Relaxed point defects in BiLaSr4Te4 (I4/m)

Each is one defect in a periodic cell, named by the atoms that it adds and removes. Nearby atoms may have rearranged, and its site needn't be the most stable one. Unless it was free, the lattice is the bulk crystal's, which may come from another functional.

One Te vacancy (Bi6La6Sr24Te23), relaxed in r2SCAN+rVV10:
59
Lattice="0 -10.5471 0 10.5471 -10.5471 0 0 -21.0943 19.9122" pbc="T T T"
Sr 9.523 -17.956 0
La 5.304 -15.801 0
Te 8.408 -14.808 0
Te 4.259 -12.689 0
Sr 7.409 -11.577 0
Bi 0.025 -10.56 0
Sr 3.153 -9.476 0
Te 6.3 -8.381 0
Sr 1.07 -3.194 0
Sr 2.123 -6.311 3.243
Sr 6.311 -18.966 3.316
Te 9.533 -17.971 3.307
Bi 5.263 -15.82 3.301
Sr 8.42 -14.783 3.32
Te 1.019 -13.677 3.311
Sr 4.235 -12.669 3.316
Te 7.424 -11.565 3.317
La 0.001 -10.552 3.321
Te 3.121 -9.52 3.308
Te 8.392 -25.351 6.634
Sr 7.399 -22.132 6.637
Sr 3.147 -20.052 6.633
Te 6.294 -18.942 6.634
Sr 9.514 -17.946 6.633
Te 2.15 -16.84 6.601
La 5.265 -15.821 6.635
Sr 1.037 -13.7 6.634
Te 4.253 -12.694 6.634
Bi 0.001 -10.55 6.635
Te 9.529 -28.518 9.956
Sr 8.418 -25.332 9.956
Sr 4.234 -23.219 9.956
Te 7.423 -22.113 9.956
Te 3.123 -20.073 9.956
Sr 6.311 -18.967 9.956
Sr 2.124 -16.858 9.956
Bi 5.269 -15.82 9.956
Te 1.017 -13.673 9.956
La 0 -10.549 9.956
Te 6.294 -29.489 13.279
Sr 9.514 -28.493 13.279
La 5.265 -26.368 13.277
Te 8.392 -25.351 13.278
Sr 1.037 -24.247 13.278
Te 4.253 -23.242 13.278
Sr 7.399 -22.132 13.275
Bi 0.001 -21.098 13.277
Sr 3.147 -20.052 13.279
Te 2.15 -16.84 13.311
Sr 8.42 -35.878 16.592
Te 7.424 -32.66 16.596
Te 3.121 -30.614 16.604
Sr 6.311 -29.513 16.596
Te 9.533 -28.518 16.605
Bi 5.263 -26.367 16.611
Te 1.019 -24.224 16.602
Sr 4.235 -23.216 16.596
La 0.001 -21.099 16.591
Sr 2.123 -27.405 16.669
